Relaxed crystal structures

YPaRe4 (P-3m1), relaxed in r2SCAN:
{"group": "P-3m1", "cell": {"a": 5.306, "c": 9.128}, "sites": [["Y", "2d", "1/3", "2/3", 0.0639], ["Pa", "2d", "1/3", "2/3", 0.4445], ["Re", "1a", 0, 0, 0], ["Re", "1b", 0, 0, 0.5], ["Re", "6i", 0.1699, 0.8301, 0.7546]]}

ThZrRe4 (P-3m1), no spin, relaxed in r2SCAN:
{"group": "P-3m1", "cell": {"a": 5.325, "c": 9.054}, "sites": [["Th", "2d", "1/3", "2/3", 0.0565], ["Zr", "2d", "1/3", "2/3", 0.4364], ["Re", "1a", 0, 0, 0], ["Re", "1b", 0, 0, 0.5], ["Re", "6i", 0.1702, 0.8298, 0.7354]]}

YRe2 (P63/mmc), no spin, relaxed in r2SCAN:
{"group": "P6_3/mmc", "cell": {"a": 5.402, "c": 8.817}, "sites": [["Y", "4f", "1/3", "2/3", 0.0619], ["Re", "2a", 0, 0, 0], ["Re", "6h", 0.8293, 0.6586, 0.25]]}

Y2Co3Al (R-3m), relaxed in r2SCAN:
{"group": "R-3m", "cell": {"a": 5.162, "c": 13.11}, "sites": [["Y", "6c", 0, 0, 0.3823], ["Co", "9d", 0.5, 0, 0.5], ["Al", "3a", 0, 0, 0]]}

Y2Co3Al (R-3m), no spin, relaxed in r2SCAN:
{"group": "R-3m", "cell": {"a": 5.311, "c": 11.59}, "sites": [["Y", "6c", 0, 0, 0.3711], ["Co", "9d", 0.5, 0, 0.5], ["Al", "3a", 0, 0, 0]]}

Y3Rh5Ga2 (P4/mbm), relaxed in r2SCAN:
{"group": "P4/mbm", "cell": {"a": 9.98, "c": 3.578}, "sites": [["Y", "2a", 0, 0, 0], ["Y", "4g", 0.1732, 0.6732, 0], ["Rh", "2c", 0, 0.5, 0.5], ["Rh", "8j", 0.071, 0.2145, 0.5], ["Ga", "4g", 0.3773, 0.8773, 0]]}

Y3Rh5Ga2 (R-3m), relaxed in r2SCAN:
{"group": "R-3m", "cell": {"a": 5.565, "c": 58.774}, "sites": [["Y", "3a", 0, 0, 0], ["Y", "6c", 0, 0, 0.0564], ["Y", "6c", 0, 0, 0.2593], ["Y", "6c", 0, 0, 0.2074], ["Y", "6c", 0, 0, 0.4737], ["Ga", "6c", 0, 0, 0.3335], ["Ga", "6c", 0, 0, 0.3991], ["Ga", "6c", 0, 0, 0.133], ["Rh", "18h", 0.5017, 0.4983, 0.0326], ["Rh", "18h", 0.5004, 0.4996, 0.2338], ["Rh", "9d", 0.5, 0, 0.5]]}

YRh4Ga3 (P4/mmm), relaxed in r2SCAN:
{"group": "P4/mmm", "cell": {"a": 4.279, "c": 6.55}, "sites": [["Y", "1a", 0, 0, 0], ["Rh", "4i", 0, 0.5, 0.276], ["Ga", "1b", 0, 0, 0.5], ["Ga", "1c", 0.5, 0.5, 0], ["Ga", "1d", 0.5, 0.5, 0.5]]}
